Relaxed surfaces of CoGe (Pm-3m)

Miller indices refer to the conventional cell with roughly a = 2.9 Å. A slab's termination, or an adsorbate's site, needn't be the most stable one. Unless it was free, the lattice is the bulk crystal's, which may come from another functional.

A (110) slab (5 Co and 5 Ge atoms, net moment 4.2 μB), relaxed in r2SCAN:
10
Lattice="2.8973 0 0 0 4.0975 0 0 0 22.2149" pbc="T T F"
Ge 1.449 0 6.896
Co 0 2.049 7.199
Co 0 0 9.125
Ge 1.449 2.049 9.075
Ge 1.449 0 11.107
Co 0 2.049 11.107
Co 0 0 13.09
Ge 1.449 2.049 13.14
Co 0 2.049 15.016
Ge 1.449 0 15.319

A (110) slab with N added as an adsorbate (20 Co, 20 Ge and 1 N atoms, net moment 16.8 μB), relaxed in r2SCAN with the first 24 atoms held:
41
Lattice="5.7947 4.0975 0 -5.7947 4.0975 0 0 0 22.2149" pbc="T T F"
Ge -4.346 4.097 5.646
Ge -1.449 4.097 5.646
Ge 1.449 4.097 5.646
Ge 4.346 4.097 5.646
Co -2.897 2.049 5.949
Co 0 2.049 5.949
Co 2.897 2.049 5.949
Co 0 6.146 5.949
Ge -1.449 2.049 7.825
Ge 1.449 2.049 7.825
Ge -1.449 6.146 7.825
Ge 1.449 6.146 7.825
Co 0 0 7.875
Co -2.897 4.097 7.875
Co 0 4.097 7.875
Co 2.897 4.097 7.875
Co -2.897 2.049 9.857
Co 0 2.049 9.857
Co 2.897 2.049 9.857
Ge -4.346 4.097 9.857
Ge -1.449 4.097 9.857
Ge 1.449 4.097 9.857
Ge 4.346 4.097 9.857
Co 0 6.146 9.857
Co -5.789 4.097 11.84
Co -0.005 4.097 11.84
Co 2.897 4.097 11.801
Ge -1.41 2.049 11.884
Ge 1.41 2.048 11.884
Co -2.897 4.097 11.867
Ge -1.41 6.146 11.884
Ge 1.41 6.147 11.884
Co -2.897 2.078 13.708
Co -2.897 6.117 13.708
Co 0 2.049 13.789
N -2.897 4.097 13.83
Co 0 6.146 13.789
Ge 1.545 4.097 13.998
Ge 4.25 4.097 13.998
Ge -4.711 4.097 14.501
Ge -1.084 4.097 14.501

A (110) slab with N added as an adsorbate (20 Co, 20 Ge and 1 N atoms, net moment 17.6 μB), relaxed in r2SCAN with the first 24 atoms held:
41
Lattice="5.7947 4.0975 0 -5.7947 4.0975 0 0 0 22.2149" pbc="T T F"
Ge -4.346 4.097 5.646
Ge -1.449 4.097 5.646
Ge 1.449 4.097 5.646
Ge 4.346 4.097 5.646
Co -2.897 2.049 5.949
Co 0 2.049 5.949
Co 2.897 2.049 5.949
Co 0 6.146 5.949
Ge -1.449 2.049 7.825
Ge 1.449 2.049 7.825
Ge -1.449 6.146 7.825
Ge 1.449 6.146 7.825
Co 0 0 7.875
Co -2.897 4.097 7.875
Co 0 4.097 7.875
Co 2.897 4.097 7.875
Co -2.897 2.049 9.857
Co 0 2.049 9.857
Co 2.897 2.049 9.857
Ge -4.346 4.097 9.857
Ge -1.449 4.097 9.857
Ge 1.449 4.097 9.857
Ge 4.346 4.097 9.857
Co 0 6.146 9.857
Co -2.849 4.088 11.82
Co 5.745 4.089 11.82
Ge -1.41 2.047 11.902
Ge 1.449 1.99 11.889
Co 0.013 4.095 11.858
Co 2.884 4.095 11.858
Ge -1.488 6.144 11.902
Ge 1.448 6.208 11.929
Co -2.825 2.028 13.784
Co -0.076 6.124 13.785
Co 0.116 2.034 13.878
Co 2.782 2.032 13.879
Ge 1.448 4.179 13.944
Ge -1.501 4.071 14.055
Ge 4.395 4.071 14.054
Ge -4.347 3.486 14.797
N 1.448 1.205 14.851

A (110) slab (20 Co and 20 Ge atoms, net moment 16.8 μB), relaxed in r2SCAN with the first 24 atoms held:
40
Lattice="5.7947 4.0975 0 -5.7947 4.0975 0 0 0 22.2149" pbc="T T F"
Ge -4.346 4.097 5.646
Ge -1.449 4.097 5.646
Ge 1.449 4.097 5.646
Ge 4.346 4.097 5.646
Co -2.897 2.049 5.949
Co 0 2.049 5.949
Co 2.897 2.049 5.949
Co 0 6.146 5.949
Ge -1.449 2.049 7.825
Ge 1.449 2.049 7.825
Ge -1.449 6.146 7.825
Ge 1.449 6.146 7.825
Co 0 0 7.875
Co -2.897 4.097 7.875
Co 0 4.097 7.875
Co 2.897 4.097 7.875
Co -2.897 2.049 9.857
Co 0 2.049 9.857
Co 2.897 2.049 9.857
Ge -4.346 4.097 9.857
Ge -1.449 4.097 9.857
Ge 1.449 4.097 9.857
Ge 4.346 4.097 9.857
Co 0 6.146 9.857
Co -5.79 4.093 11.837
Co -2.903 4.093 11.837
Co 0 4.093 11.834
Co 2.897 4.093 11.834
Ge -1.449 2.045 11.891
Ge 1.449 2.046 11.887
Ge -1.449 6.143 11.89
Ge 1.448 6.143 11.888
Co 0.002 2.039 13.762
Co -2.899 6.135 13.762
Co 0.001 6.137 13.763
Co 2.893 6.138 13.761
Ge -4.347 4.088 14.085
Ge -1.457 4.089 14.066
Ge 1.448 4.089 14.069
Ge 4.351 4.089 14.065

A (110) slab with O added as an adsorbate (20 Co, 20 Ge and 1 O atoms, net moment 17.6 μB), relaxed in r2SCAN with the first 24 atoms held:
41
Lattice="5.7947 4.0975 0 -5.7947 4.0975 0 0 0 22.2149" pbc="T T F"
Ge -4.346 4.097 5.646
Ge -1.449 4.097 5.646
Ge 1.449 4.097 5.646
Ge 4.346 4.097 5.646
Co -2.897 2.049 5.949
Co 0 2.049 5.949
Co 2.897 2.049 5.949
Co 0 6.146 5.949
Ge -1.449 2.049 7.825
Ge 1.449 2.049 7.825
Ge -1.449 6.146 7.825
Ge 1.449 6.146 7.825
Co 0 0 7.875
Co -2.897 4.097 7.875
Co 0 4.097 7.875
Co 2.897 4.097 7.875
Co -2.897 2.049 9.857
Co 0 2.049 9.857
Co 2.897 2.049 9.857
Ge -4.346 4.097 9.857
Ge -1.449 4.097 9.857
Ge 1.449 4.097 9.857
Ge 4.346 4.097 9.857
Co 0 6.146 9.857
Ge -1.41 2.051 11.871
Ge 1.449 2.051 11.894
Co -5.763 4.11 11.882
Co -2.93 4.11 11.882
Co -0.024 4.099 11.851
Co 2.921 4.099 11.851
Ge -1.487 6.148 11.871
Ge 1.449 6.105 11.869
Co -2.778 2.069 13.741
Co -0.119 6.166 13.741
Co 0.002 2.146 13.851
Co 2.895 2.146 13.851
Ge -4.346 3.777 14.028
Ge 1.449 4.264 14
Ge -1.461 4.125 14.128
Ge 4.358 4.125 14.128
O 1.449 1.268 14.865
